Relaxed structures from a DFT study of these cases:
- an O vacancy with added N near the interface of amorphous Al2O3 on amorphous InGa3Zn2O8
- an O vacancy near the interface of amorphous Al2O3 on amorphous InGa3Zn2O8

They can include metastable forms and reference structures, such as a clean host or a free molecule. Learned potentials proposed many of the starting structures, and made any amorphous part.

A periodic cell (Al52Ga30In10NO157Zn20, charge +1), relaxed in r2SCAN:
270
Lattice="11 0 0 0 11 0 0 0 25.3497" pbc="T T T"
O 7.84 9.336 0.227
Ga 8.331 3.934 0.29
O 0.281 9.89 0.313
In 2.516 3.861 0.436
Zn 7.493 0.269 0.643
Zn 3.608 0.644 0.716
O 5.563 7.151 0.675
Ga 9.567 9.078 0.946
Ga 5.523 5.201 0.968
Ga 3.415 7.305 1.031
O 8.95 5.493 1.119
O 5.806 3.163 1.201
O 3.668 5.428 1.169
O 1.502 7.715 1.227
In 10.99 6.181 1.282
O 8.991 2.838 1.613
O 3 2.263 1.688
Zn 10.934 2.861 1.716
O 3.294 10.052 1.73
O 0.356 0.986 1.783
Zn 1.439 9.683 1.933
O 8.976 10.539 2.124
O 6.265 0.328 2.175
O 0.786 4.454 2.334
O 9.856 7.781 2.341
Ga 6.04 2.069 2.623
O 6.005 5.493 2.793
Zn 8.298 6.388 2.772
O 3.929 7.779 2.792
O 7.239 7.985 3.058
Ga 10.268 0.359 3.17
Zn 8.718 3.632 3.319
Ga 5.619 7.265 3.355
Ga 2.826 1.996 3.471
Ga 3.856 9.836 3.455
In 7.287 9.997 3.457
O 0.37 9.822 3.613
O 7.279 2.429 3.939
O 4.651 2.525 3.866
Zn 4.771 4.558 3.904
O 0.945 6.705 3.875
Ga 10.706 8.059 3.971
O 2.868 0.322 4.121
Ga 1.27 4.799 4.087
O 9.999 1.87 4.264
O 8.723 5.23 4.298
Zn 2.787 7.122 4.346
O 5.426 9.747 4.398
O 1.753 2.933 4.584
O 3.11 5.199 4.679
O 8.677 10.674 4.905
O 2.958 8.9 5.042
Zn 1.61 10.338 5.133
Ga 8.309 1.509 5.215
O 5.174 7.211 5.176
Ga 5.491 2.438 5.567
O 5.91 4.248 5.612
O 10.025 7.985 5.641
O 0.524 4.69 5.83
Zn 10.707 2.897 5.865
Ga 4.628 8.846 5.983
O 6.657 1.132 6.116
In 7.814 4.991 6.21
Zn 4.807 5.834 6.402
O 8.757 2.863 6.487
In 2.441 3.849 6.539
Zn 10.756 6.321 6.6
O 4.05 2.425 6.736
In 9.122 9.566 6.682
O 0.56 10.293 6.688
O 4.534 10.447 6.996
O 7.087 9.157 7.197
O 0.957 2.446 7.433
Ga 6.313 10.804 7.396
O 9.196 5.733 7.486
O 1.353 7.054 7.456
O 6.322 6 7.639
O 3.647 5.08 7.74
Zn 1.514 0.579 7.763
O 4.222 8.048 7.785
Ga 0.867 8.744 7.765
O 8.85 0.254 8.053
Ga 4.445 1.917 8.451
In 8.034 2.218 8.46
O 10.122 8.857 8.459
O 6.127 1.167 8.7
Zn 2.907 6.707 8.679
Ga 3.862 9.787 8.678
In 6.189 7.816 8.765
O 3.146 0.743 8.905
Ga 5.458 4.823 8.933
O 2.029 9.537 8.903
O 7.134 3.993 9.09
Ga 0.375 2.742 9.202
Zn 8.783 5.129 9.252
O 9.65 3.218 9.503
O 5.495 9.701 9.625
O 0.253 0.88 9.701
O 4.515 3.293 9.662
O 1.639 3.959 9.78
Ga 9.598 10.93 9.751
O 4.865 6.297 9.935
Ga 9.521 7.904 9.9
O 7.8 7.311 9.96
O 10.1 6.236 10.341
Zn 1.904 0.063 10.371
O 8.214 0.988 10.546
Zn 6.296 0.24 10.566
O 2.153 6.95 10.602
Ga 3.091 3.35 10.809
O 9.829 9.482 10.957
In 0.795 5.421 11.132
O 2.997 9.838 11.328
O 2.451 1.775 11.536
In 9.14 2.589 11.619
Zn 7.847 6.316 11.715
Ga 4.423 6.379 11.725
O 0.009 3.533 11.942
Ga 2.199 8.319 11.875
O 5.301 1.062 12.029
O 3.509 4.694 12.024
O 8.26 4.479 12.114
O 6.076 6.92 12.364
Zn 3.666 0.201 12.53
O 10.294 1.129 12.821
Ga 1.079 1.589 12.812
Ga 9.868 9.121 12.798
O 3.497 7.49 12.946
O 8.504 7.871 12.917
O 0.642 8.339 12.981
O 0.641 5.651 13.257
Ga 6.167 1.934 13.353
O 1.952 0.092 13.516
Ga 6.74 8.283 13.451
O 8.016 2.148 13.587
O 5.991 3.747 13.603
Al 0.059 4.064 13.649
O 6.58 10.073 13.713
Al 7.851 4.109 13.793
Zn 4.094 4.162 13.752
O 1.298 2.888 14.074
Al 0.713 7.058 14.253
O 9.751 10.06 14.376
Ga 9.454 0.987 14.564
O 9.569 4.019 14.579
O 7.544 5.638 14.726
Al 3.746 7.523 14.758
O 4.224 5.744 14.994
O 5.791 7.645 15.017
O 5.525 1.415 15.069
O 3.351 9.305 15.077
Al 1.993 10.494 15.153
Al 6.496 10.902 15.24
O 2.106 6.82 15.26
O 10.33 7.293 15.29
O 3.32 3.462 15.498
Al 5.922 5.809 15.533
Al 8.759 6.528 15.748
Al 1.483 2.542 15.843
Al 9.981 9.016 15.834
O 8.089 0.398 15.871
O 10.573 1.92 15.894
Al 2.59 5.167 15.889
O 2.317 0.981 16.038
O 8.306 8.293 16.086
O 0.685 9.657 16.085
Al 4.823 2.725 16.152
O 0.91 4.313 16.159
Al 9.885 3.587 16.388
O 5.867 4.165 16.402
O 5.748 9.871 16.43
Al 6.569 8.271 16.619
Al 4.093 9.409 16.694
O 8.163 2.874 16.941
O 9.063 5.19 16.909
O 4.219 7.705 17.028
O 6.857 6.425 17.067
Al 7.369 4.42 17.316
Al 8.058 1.209 17.461
O 2.769 5.358 17.636
O 2.951 10.226 17.637
O 4.409 1.966 17.654
O 1.631 2.551 17.812
Al 1.21 9.614 17.834
Al 2.752 1.052 17.917
O 10.375 3.472 18.225
Al 1.303 4.37 18.22
Al 3.103 7.003 18.189
O 6.624 0.611 18.312
O 10.369 9.096 18.254
O 1.623 7.961 18.354
O 6.85 8.599 18.369
O 9.443 0.8 18.489
O 0.98 0.222 18.625
Al 0.007 1.818 18.564
O 0.246 5.748 18.606
Al 7.463 7.029 18.76
Al 9.586 5.064 18.961
Al 10.916 7.446 19.004
O 9.134 6.881 19.058
Al 5.219 1.52 19.206
N 7.528 4.63 19.153
Al 6.421 10.077 19.335
Al 9.54 10.246 19.384
O 6.533 5.829 19.626
O 4.738 9.346 19.63
O 3.461 0.983 19.659
O 3.887 6.7 19.785
O 2.035 4.251 20.026
O 8.004 10.006 20.198
O 0.536 1.921 20.287
O 6.074 2.671 20.27
Al 1.031 0.172 20.52
O 5.71 0.315 20.576
Al 6.272 4.374 20.638
O 2.172 9.775 20.627
O 9.922 4.728 20.694
Al 4.864 7.946 20.683
Al 3.858 10.546 20.669
Al 3.122 5.445 20.798
O 0.242 7.505 20.751
O 10.476 10.364 20.837
Al 1.436 3.06 21.211
O 4.53 4.51 21.382
O 6.452 8.2 21.38
Al 6.691 1.528 21.612
Al 0.178 5.813 21.57
Al 1.769 8.203 21.583
O 1.966 6.271 21.847
Al 7.629 9.43 21.85
O 3.643 8.244 21.937
O 8.358 2.295 21.991
Al 8.968 4.216 22.109
O 7.279 4.826 22.085
O 2.774 2.43 22.248
O 1.054 0.412 22.32
O 0.581 4.017 22.402
O 3.96 10.934 22.501
Al 10.652 10.202 22.643
Al 4.242 3.311 22.679
O 9.137 9.021 22.73
O 6.988 10.938 22.7
O 9.891 5.953 22.849
O 5.718 2.364 22.886
Al 2.534 0.822 23.069
O 0.866 8.842 23.078
Al 6.623 5.747 23.45
O 5.024 6.306 23.372
Al 4.236 7.819 23.523
Al 5.4 10.744 23.547
Al 8.835 1.776 23.621
Al 9.318 7.439 23.571
O 9.364 3.593 23.931
O 10.059 0.529 23.962
O 7.63 7.091 24.023
Al 0.139 3.995 24.074
O 5.452 9.05 24.068
O 4.115 3.431 24.438
O 2.171 0.547 24.733
O 2.92 7.969 24.66
Al 5.767 2.525 24.782
O 6.708 4.583 24.84
Al 1.105 8.388 24.821
O 7.586 1.9 24.871
O 5.204 0.782 24.955
O 0.983 5.191 25.016
O 10.325 7.7 25.01
O 0.603 2.615 25.097
Al 6.639 8.165 25.069
Al 0.473 0.746 25.283

A periodic cell (Al52Ga30In10NO157Zn20, charge +2, net moment 1 μB), relaxed in r2SCAN:
270
Lattice="11 0 0 0 11 0 0 0 25.3497" pbc="T T T"
Ga 8.361 3.855 0.232
O 7.874 9.378 0.257
O 0.287 9.887 0.306
In 2.515 3.886 0.448
Zn 7.606 0.345 0.735
Zn 3.614 0.663 0.707
O 5.586 7.166 0.725
Ga 5.541 5.213 0.986
Ga 9.59 9.076 0.954
Ga 3.408 7.306 1.065
O 5.783 3.186 1.221
O 3.68 5.437 1.221
O 8.934 5.414 1.173
In 10.963 6.16 1.281
O 1.497 7.705 1.257
O 8.991 2.767 1.609
O 2.994 2.281 1.691
Zn 10.938 2.844 1.731
O 0.394 0.962 1.798
O 3.307 10.087 1.755
Zn 1.453 9.705 1.924
O 6.279 0.339 2.174
O 9.001 10.546 2.152
O 0.764 4.451 2.374
O 9.854 7.771 2.35
Ga 6.036 2.076 2.623
O 6.012 5.496 2.82
Zn 8.289 6.391 2.76
O 3.932 7.8 2.824
O 7.245 7.992 3.068
Ga 10.305 0.357 3.18
Zn 8.693 3.663 3.245
Ga 5.626 7.269 3.35
Ga 2.812 1.997 3.465
Ga 3.864 9.863 3.477
In 7.292 10.001 3.457
O 0.387 9.808 3.623
O 7.28 2.444 3.941
O 4.643 2.518 3.869
Zn 4.747 4.538 3.866
O 0.955 6.705 3.925
Ga 10.708 8.057 3.969
Ga 1.264 4.814 4.113
O 2.867 0.339 4.155
O 10.026 1.838 4.291
O 8.744 5.222 4.282
Zn 2.781 7.15 4.354
O 5.435 9.779 4.418
O 1.777 2.965 4.596
O 3.147 5.232 4.751
O 8.65 10.671 4.927
O 2.983 8.912 5.076
Zn 1.612 10.328 5.141
Ga 8.316 1.516 5.2
O 5.234 7.239 5.199
Ga 5.481 2.434 5.565
O 5.891 4.247 5.605
O 10.036 7.987 5.645
Zn 10.718 2.888 5.851
O 0.525 4.691 5.864
Ga 4.66 8.871 5.999
O 6.671 1.166 6.149
In 7.814 4.946 6.15
Zn 4.769 5.828 6.329
O 8.766 2.877 6.476
In 2.437 3.836 6.559
Zn 10.74 6.325 6.596
O 4.045 2.424 6.747
In 9.107 9.552 6.673
O 0.571 10.296 6.702
O 4.558 10.46 7.03
O 7.077 9.143 7.216
O 0.948 2.445 7.436
Ga 6.345 10.812 7.409
O 9.138 5.769 7.454
O 1.335 7.044 7.481
O 6.29 6.011 7.575
Zn 1.521 0.592 7.747
O 3.684 5.09 7.732
O 4.234 8.049 7.789
Ga 0.864 8.747 7.767
O 8.809 0.247 8.043
Ga 4.444 1.885 8.45
In 8.02 2.224 8.428
O 10.114 8.867 8.449
O 6.128 1.161 8.725
Zn 2.917 6.74 8.657
Ga 3.867 9.784 8.699
In 6.187 7.815 8.785
O 3.13 0.727 8.905
Ga 5.391 4.808 8.891
O 2.036 9.489 8.933
O 7.104 4.04 8.961
Ga 0.351 2.74 9.203
Zn 8.786 5.153 9.24
O 9.62 3.235 9.48
O 0.226 0.877 9.696
O 4.507 3.272 9.655
O 5.497 9.683 9.66
Ga 9.573 10.926 9.732
O 1.649 3.939 9.753
O 4.895 6.286 9.909
O 7.826 7.206 9.91
Ga 9.527 7.883 9.875
O 10.189 6.238 10.257
Zn 1.877 0.05 10.359
O 8.207 0.996 10.54
Zn 6.298 0.234 10.581
O 2.287 6.923 10.634
Ga 3.086 3.32 10.804
O 9.774 9.465 10.93
In 0.846 5.418 11.101
O 3.008 9.854 11.319
O 2.435 1.756 11.533
In 9.13 2.591 11.608
Zn 7.746 6.302 11.705
Ga 4.327 6.397 11.673
O 0.001 3.534 11.899
Ga 2.21 8.346 11.871
O 5.29 1.076 12.022
O 3.484 4.679 12.008
O 8.22 4.477 12.086
O 5.997 6.955 12.315
Zn 3.661 0.212 12.528
O 10.286 1.144 12.815
Ga 1.075 1.572 12.818
Ga 9.827 9.079 12.753
O 8.455 7.841 12.896
O 0.626 8.326 12.919
O 3.457 7.489 12.973
O 0.69 5.628 13.217
Ga 6.157 1.936 13.351
Ga 6.686 8.279 13.432
O 1.941 0.072 13.514
O 8.007 2.16 13.583
O 5.97 3.746 13.608
Al 0.06 4.057 13.602
Zn 4.078 4.175 13.742
O 6.566 10.074 13.698
Al 7.826 4.112 13.776
O 1.292 2.889 14.066
Al 0.76 7.046 14.188
O 9.72 10.044 14.31
Ga 9.443 0.984 14.543
O 9.57 4.055 14.539
O 7.508 5.642 14.713
Al 3.745 7.513 14.771
O 4.211 5.73 15.015
O 5.776 7.644 15.013
O 5.523 1.409 15.063
O 3.328 9.29 15.099
O 10.352 7.287 15.181
Al 1.981 10.486 15.153
Al 6.492 10.899 15.229
O 2.098 6.806 15.264
O 3.312 3.456 15.503
Al 5.9 5.795 15.556
Al 8.82 6.481 15.632
Al 9.962 8.986 15.727
Al 1.482 2.53 15.842
O 8.098 0.38 15.855
O 10.565 1.921 15.865
Al 2.575 5.154 15.895
O 2.309 0.966 16.038
Al 4.836 2.728 16.144
O 8.331 8.213 16.057
O 0.619 9.685 16.083
O 0.887 4.295 16.182
Al 9.89 3.592 16.354
O 5.907 4.136 16.424
O 5.764 9.859 16.42
Al 6.617 8.273 16.614
Al 4.109 9.398 16.699
O 9.039 5.193 16.838
O 8.196 2.862 16.959
O 6.666 6.417 17.115
O 4.221 7.701 17.057
Al 7.428 4.431 17.331
Al 8.086 1.188 17.452
O 4.414 1.97 17.641
O 2.72 5.35 17.647
O 2.963 10.221 17.639
O 1.643 2.526 17.824
Al 1.211 9.632 17.796
Al 2.794 1.047 17.919
O 10.415 3.432 18.222
Al 1.256 4.366 18.219
Al 3.085 6.996 18.18
O 1.626 7.965 18.178
O 6.641 0.625 18.305
O 6.907 8.621 18.371
O 10.332 8.957 18.372
O 9.465 0.741 18.484
O 0.976 0.179 18.641
Al 0.035 1.768 18.575
O 0.08 5.775 18.57
Al 6.937 6.938 18.821
Al 0.151 7.457 19.001
Al 9.627 4.835 19.08
Al 5.249 1.587 19.194
N 7.667 4.765 19.191
O 8.431 6.201 19.271
Al 6.473 10.121 19.38
Al 9.554 10.196 19.425
O 3.533 0.936 19.652
O 4.859 9.351 19.754
O 3.452 6.881 19.877
O 6.065 2.95 20.108
O 1.895 4.311 20.052
O 5.865 6.446 20.082
O 0.557 1.886 20.295
O 8.028 9.981 20.256
Al 1.051 0.138 20.541
O 5.856 0.499 20.61
Al 6.207 4.729 20.576
O 2.188 9.732 20.616
O 0.297 7.428 20.726
Al 3.86 10.497 20.699
O 9.981 4.605 20.785
Al 2.993 5.497 20.849
Al 4.926 7.845 20.767
O 10.496 10.346 20.868
Al 1.399 3.054 21.244
O 4.426 4.598 21.396
Al 6.657 1.861 21.479
Al 1.836 8.146 21.619
Al 0.193 5.766 21.661
O 6.353 8.5 21.709
O 8.326 2.354 21.989
O 1.927 6.265 22.025
O 3.666 8.253 21.997
Al 7.7 9.546 21.953
O 7.254 4.915 22.071
O 2.785 2.424 22.226
Al 8.922 4.216 22.189
O 1.111 0.377 22.331
O 0.636 4.011 22.483
O 4.03 10.949 22.492
Al 4.196 3.391 22.675
Al 10.711 10.174 22.671
O 5.704 2.478 22.844
O 9.856 6.018 22.807
O 9.187 9.035 22.774
O 7.199 0.077 22.884
Al 2.586 0.827 23.074
O 0.898 8.809 23.089
O 5.068 6.398 23.425
Al 8.527 1.356 23.476
Al 6.648 5.781 23.495
Al 9.322 7.455 23.601
Al 4.281 7.918 23.585
Al 5.471 10.814 23.561
O 10.025 0.476 23.92
O 9.341 3.739 23.95
Al 0.103 3.952 24.119
O 7.651 7.112 24.103
O 5.463 9.153 24.195
O 4.093 3.498 24.434
O 2.174 0.552 24.731
O 2.947 8.001 24.713
Al 5.752 2.614 24.777
O 6.685 4.569 24.843
Al 1.123 8.37 24.837
O 5.165 0.889 24.914
O 7.58 1.931 24.875
O 0.965 5.164 25.05
O 10.341 7.684 25.036
O 0.572 2.586 25.131
Al 6.658 8.207 25.127
Al 0.465 0.745 25.269

A periodic cell (Al52Ga30In10NO157Zn20, charge +1, net moment 2 μB), relaxed in r2SCAN:
270
Lattice="11 0 0 0 11 0 0 0 25.3497" pbc="T T T"
Ga 8.38 3.907 0.215
O 7.876 9.39 0.238
O 0.295 9.928 0.292
In 2.501 3.91 0.453
Zn 3.593 0.69 0.71
Zn 7.59 0.352 0.752
O 5.608 7.181 0.753
Ga 5.533 5.222 0.981
Ga 3.43 7.34 1.028
Ga 9.592 9.106 0.957
O 8.967 5.464 1.142
O 5.755 3.186 1.214
O 3.676 5.469 1.181
O 1.516 7.745 1.222
In 10.993 6.2 1.282
O 8.97 2.819 1.597
O 2.973 2.297 1.689
Zn 10.914 2.878 1.708
O 3.301 10.092 1.722
O 0.357 1 1.774
Zn 1.445 9.736 1.922
O 8.986 10.568 2.147
O 6.267 0.348 2.187
O 0.794 4.461 2.33
O 9.861 7.803 2.347
Ga 6.02 2.091 2.626
O 6.011 5.497 2.811
Zn 8.304 6.406 2.76
O 3.93 7.82 2.795
O 7.252 8.002 3.086
Ga 10.288 0.387 3.18
Zn 8.68 3.675 3.268
Ga 5.623 7.277 3.332
Ga 3.855 9.853 3.449
Ga 2.812 2.014 3.471
In 7.282 10.013 3.481
O 0.376 9.841 3.611
O 4.637 2.536 3.874
O 7.275 2.451 3.931
Zn 4.766 4.571 3.911
O 0.948 6.716 3.863
Ga 10.716 8.076 3.973
O 2.859 0.336 4.116
Ga 1.266 4.811 4.087
O 10.005 1.881 4.275
O 8.723 5.243 4.291
Zn 2.792 7.134 4.335
O 5.417 9.776 4.407
O 1.746 2.947 4.594
O 3.104 5.212 4.683
O 8.669 10.693 4.921
O 2.952 8.911 5.044
Zn 1.611 10.349 5.137
Ga 8.307 1.536 5.205
O 5.168 7.223 5.162
Ga 5.477 2.449 5.572
O 5.902 4.255 5.62
O 10.05 8.01 5.65
O 0.523 4.709 5.832
Zn 10.704 2.917 5.864
Ga 4.622 8.853 5.976
O 6.654 1.151 6.115
In 7.813 5 6.198
Zn 4.81 5.852 6.401
O 8.751 2.881 6.488
In 2.437 3.866 6.544
Zn 10.756 6.335 6.608
O 4.036 2.428 6.741
In 9.126 9.582 6.686
O 0.576 10.307 6.703
O 4.533 10.45 6.999
O 7.094 9.166 7.206
O 0.95 2.462 7.439
Ga 6.313 10.812 7.383
O 9.187 5.753 7.481
O 1.348 7.058 7.481
O 6.324 6.005 7.637
O 3.653 5.088 7.743
Zn 1.524 0.606 7.755
O 4.228 8.048 7.779
Ga 0.871 8.754 7.774
O 8.854 0.267 8.057
Ga 4.442 1.915 8.453
In 8.028 2.224 8.455
O 10.124 8.872 8.466
O 6.124 1.163 8.7
Zn 2.917 6.717 8.68
Ga 3.866 9.782 8.679
In 6.193 7.816 8.766
O 3.141 0.739 8.904
Ga 5.458 4.826 8.932
O 2.04 9.512 8.93
O 7.132 3.996 9.098
Ga 0.369 2.742 9.213
Zn 8.783 5.135 9.243
O 9.643 3.22 9.503
O 5.493 9.691 9.634
O 0.251 0.879 9.713
O 4.517 3.291 9.664
O 1.645 3.954 9.781
Ga 9.594 10.931 9.755
O 4.881 6.299 9.943
Ga 9.52 7.896 9.891
O 7.803 7.287 9.962
O 10.129 6.236 10.316
Zn 1.903 0.049 10.368
Zn 6.295 0.233 10.563
O 8.206 0.988 10.55
O 2.219 6.937 10.638
Ga 3.096 3.345 10.812
O 9.797 9.471 10.958
In 0.815 5.423 11.119
O 3.007 9.84 11.338
O 2.452 1.771 11.536
In 9.123 2.595 11.618
Zn 7.799 6.305 11.715
Ga 4.382 6.393 11.723
O -0.001 3.528 11.925
Ga 2.216 8.328 11.898
O 5.308 1.043 12.039
O 3.504 4.689 12.029
O 8.233 4.476 12.136
O 6.043 6.913 12.386
Zn 3.661 0.208 12.536
O 10.283 1.131 12.813
Ga 1.067 1.59 12.798
Ga 9.842 9.091 12.787
O 8.488 7.832 12.943
O 3.483 7.484 12.995
O 0.636 8.337 12.966
O 0.649 5.641 13.238
Ga 6.172 1.897 13.374
O 1.935 0.092 13.507
Ga 6.721 8.249 13.496
O 8.018 2.137 13.611
O 5.983 3.706 13.632
Al 0.048 4.061 13.627
O 6.566 10.043 13.749
Al 7.824 4.099 13.816
Zn 4.11 4.177 13.754
O 1.28 2.885 14.07
Al 0.732 7.05 14.224
O 9.717 10.045 14.352
Ga 9.441 0.974 14.553
O 9.565 4.053 14.572
O 7.502 5.613 14.783
Al 3.739 7.51 14.825
O 4.218 5.723 15.028
O 5.525 1.385 15.089
O 5.799 7.631 15.085
O 3.345 9.315 15.079
Al 1.981 10.484 15.136
O 2.087 6.788 15.267
O 10.352 7.288 15.259
Al 6.487 10.87 15.275
O 3.304 3.442 15.494
Al 5.894 5.812 15.627
Al 8.807 6.487 15.685
Al 1.464 2.511 15.835
Al 9.958 9.004 15.802
O 8.092 0.358 15.89
O 10.564 1.908 15.874
Al 2.57 5.133 15.884
O 2.31 0.956 16.037
Al 4.819 2.718 16.144
O 8.318 8.224 16.067
O 0.647 9.673 16.064
O 0.873 4.282 16.173
Al 9.895 3.591 16.375
O 5.866 4.141 16.447
O 5.754 9.842 16.484
Al 6.634 8.261 16.685
Al 4.087 9.398 16.701
O 8.183 2.865 16.889
O 9.064 5.201 16.898
O 4.103 7.681 16.973
O 6.752 6.411 17.2
Al 7.401 4.411 17.322
Al 8.07 1.215 17.453
O 4.387 1.953 17.636
O 2.702 5.33 17.63
O 2.927 10.187 17.653
O 1.62 2.512 17.811
Al 1.164 9.61 17.799
Al 2.759 1.023 17.909
Al 2.971 7.006 18.13
O 10.384 3.449 18.232
Al 1.252 4.331 18.213
O 1.473 7.93 18.246
O 10.281 9.077 18.239
O 6.634 0.658 18.333
O 6.973 8.639 18.409
O 9.445 0.806 18.5
O 0.964 0.19 18.632
Al 0.014 1.797 18.576
O 0.189 5.704 18.693
Al 7.32 6.977 18.907
Al 10.808 7.411 18.914
N 7.611 4.581 19.148
Al 9.542 4.959 19.05
Al 5.212 1.586 19.188
O 9.043 6.801 19.157
Al 6.474 10.116 19.372
Al 9.542 10.254 19.395
O 3.489 0.951 19.652
O 3.607 6.83 19.746
O 4.846 9.35 19.678
O 1.98 4.223 20.005
O 6.095 6.468 20.068
O 6 2.898 20.174
O 0.543 1.895 20.301
O 8.035 10.082 20.268
Al 1.079 0.151 20.511
Al 6.233 4.711 20.519
O 5.767 0.454 20.616
O 2.235 9.765 20.62
Al 3.038 5.478 20.68
O 0.262 7.5 20.716
Al 5.009 7.834 20.667
Al 3.927 10.524 20.679
O 9.875 4.617 20.794
O 10.544 10.288 20.82
Al 1.444 3.041 21.226
O 4.428 4.638 21.378
Al 6.596 1.79 21.508
Al 0.093 5.71 21.631
Al 1.885 8.264 21.607
O 1.822 6.347 21.709
O 6.341 8.534 21.679
O 3.693 8.162 21.932
Al 7.681 9.55 21.93
O 8.29 2.285 21.973
Al 8.825 4.071 22.138
O 7.23 4.871 22.069
O 2.81 2.429 22.226
O 1.108 0.396 22.307
O 0.687 4.07 22.434
O 4.014 10.917 22.505
Al 10.71 10.196 22.644
Al 4.207 3.428 22.673
O 9.185 9.065 22.751
O 7.154 0.084 22.869
O 5.691 2.479 22.865
O 9.939 6.098 22.858
Al 2.587 0.833 23.064
O 0.917 8.84 23.065
Al 8.492 1.314 23.483
Al 6.653 5.774 23.488
O 5.064 6.351 23.473
Al 4.313 7.888 23.535
Al 9.323 7.499 23.615
Al 5.445 10.786 23.584
O 10.017 0.481 23.89
O 9.332 3.757 23.891
Al 0.095 4.011 24.073
O 7.651 7.119 24.086
O 5.455 9.132 24.2
O 4.082 3.511 24.432
O 2.161 0.591 24.718
O 2.952 7.997 24.65
Al 5.739 2.608 24.785
Al 1.134 8.407 24.827
O 5.153 0.881 24.92
O 7.573 1.919 24.872
O 6.705 4.573 24.851
O 0.972 5.203 25.016
O 10.346 7.742 25.039
O 0.541 2.627 25.087
Al 6.662 8.204 25.128
Al 0.454 0.782 25.256
